Relaxed surfaces of Zr2PdSb3 (P-4m2)

Miller indices refer to the conventional cell with roughly a = 3.9 Å, c = 8.6 Å. A slab's termination, or an adsorbate's site, needn't be the most stable one. Unless it was free, the lattice is the bulk crystal's, which may come from another functional.

A (001) slab (2 Pd, 6 Sb and 4 Zr atoms), relaxed in LDA:
12
Lattice="3.8848 0 0 0 3.8848 0 0 0 29.905" pbc="T T F"
Sb 0 1.942 7.648
Zr 1.942 0 8.503
Pd 0 0 10.635
Sb 1.942 1.942 10.734
Zr 0 1.942 12.924
Sb 1.942 0 13.927
Sb 0 1.942 15.978
Zr 1.942 0 16.981
Sb 1.942 1.942 19.171
Pd 0 0 19.27
Zr 0 1.942 21.402
Sb 1.942 0 22.257

A (110) slab (10 Pd, 30 Sb and 20 Zr atoms), relaxed in LDA with the first 24 atoms held:
60
Lattice="5.494 0 0 0 16.9383 0 0 0 27.3615" pbc="T T F"
Zr 1.373 2.207 11.62
Sb 4.12 3.218 11.62
Sb 1.373 5.251 11.62
Zr 4.12 6.262 11.62
Zr 1.373 10.676 11.62
Sb 4.12 11.687 11.62
Sb 1.373 13.72 11.62
Zr 4.12 14.731 11.62
Sb 0 0 12.994
Pd 2.747 0 12.994
Sb 0 8.469 12.994
Pd 2.747 8.469 12.994
Zr 4.12 2.207 14.367
Sb 1.373 3.218 14.367
Sb 4.12 5.251 14.367
Zr 1.373 6.262 14.367
Zr 4.12 10.676 14.367
Sb 1.373 11.687 14.367
Sb 4.12 13.72 14.367
Zr 1.373 14.731 14.367
Pd 0 0 15.741
Sb 2.747 0 15.741
Pd 0 8.469 15.741
Sb 2.747 8.469 15.741
Sb 4.595 8.032 7.516
Sb 4.559 16.513 7.534
Pd 1.788 0.372 7.977
Pd 1.83 8.822 7.959
Sb 1.375 3.022 8.708
Sb 1.38 11.476 8.709
Sb 4.062 5.342 8.805
Sb 4.063 13.801 8.815
Zr 4.122 2.181 8.966
Zr 1.323 6.227 8.984
Zr 4.125 10.632 8.965
Zr 1.324 14.701 8.988
Pd 5.48 0.009 10.092
Pd 0.01 8.48 10.075
Sb 2.763 8.448 10.393
Sb 2.748 16.917 10.396
Sb 4.102 11.724 16.939
Sb 1.383 13.653 16.924
Sb 1.338 5.274 17.019
Sb 4.196 3.235 17.14
Zr 4.102 6.29 17.15
Zr 1.372 10.69 17.121
Zr 4.115 14.69 17.128
Zr 1.469 2.147 17.176
Sb 5.237 8.663 18.466
Sb 0.303 16.667 18.469
Pd 2.618 8.975 18.82
Pd 3.064 16.578 19.077
Zr 2.434 4.373 19.375
Zr 4.205 11.398 19.617
Zr 1.369 13.965 19.598
Zr 4.863 2.186 19.742
Sb 5.1 5.113 19.947
Sb 1.482 11.069 20.198
Sb 4.084 14.283 20.183
Sb 2.135 1.746 20.376

A (111) slab (5 Pd, 15 Sb and 10 Zr atoms), relaxed in LDA:
30
Lattice="5.494 0 0 2.747 8.9035 0 0 0 26.703" pbc="T T F"
Sb 4.347 2.533 7.648
Zr 1.602 1.514 7.812
Sb 2.772 7.936 8.09
Pd 5.54 7.951 8.066
Sb 6.758 4.65 8.364
Zr 4.049 5.402 8.814
Zr 4.12 0.796 10.035
Sb 1.367 1.844 10.534
Pd 2.682 7.179 10.673
Sb 5.406 7.209 10.735
Sb 4.087 3.679 11.085
Zr 6.829 4.705 11.343
Zr 4.081 8.874 12.735
Sb 4.088 0.924 13.001
Sb 2.702 6.361 13.351
Pd 5.458 6.361 13.351
Sb 1.341 2.895 13.701
Zr 4.081 3.847 13.968
Zr 6.829 8.017 15.36
Sb 1.34 0.139 15.618
Pd 2.682 5.542 16.03
Sb 5.406 5.512 15.968
Sb 4.114 1.974 16.169
Zr 1.373 3.023 16.668
Zr 4.049 7.32 17.889
Sb 6.758 8.072 18.339
Sb 2.772 4.786 18.613
Pd 5.54 4.771 18.637
Zr 4.349 2.305 18.891
Sb 1.6 1.285 19.055

A (112) slab (5 Pd, 15 Sb and 10 Zr atoms), relaxed in LDA:
30
Lattice="5.494 0 0 0 10.0951 0 0 0 25.4162" pbc="T T F"
Sb 1.446 4.073 7.433
Sb 2.603 6.965 8.012
Pd 5.421 7.03 8.057
Zr 4.198 4.517 8.238
Zr 4.175 9.423 8.353
Sb 1.383 0.423 8.517
Sb 4.16 2.064 9.672
Zr 1.42 3.025 10.258
Pd 2.771 5.683 10.387
Zr 1.308 8.219 10.425
Sb 0.019 5.611 10.53
Sb 4.054 8.982 11.086
Sb 1.356 0.679 12.077
Zr 4.105 1.533 12.542
Pd 0.06 4.115 12.708
Sb 2.776 4.115 12.708
Zr 4.105 6.697 12.874
Sb 1.356 7.551 13.339
Sb 4.054 9.343 14.33
Sb 0.019 2.619 14.886
Zr 1.308 0.011 14.992
Pd 2.771 2.547 15.029
Zr 1.42 5.205 15.158
Sb 4.16 6.166 15.745
Sb 1.383 7.807 16.9
Zr 4.175 8.902 17.063
Zr 4.198 3.713 17.178
Pd 5.421 1.2 17.359
Sb 2.603 1.265 17.404
Sb 1.446 4.157 17.983
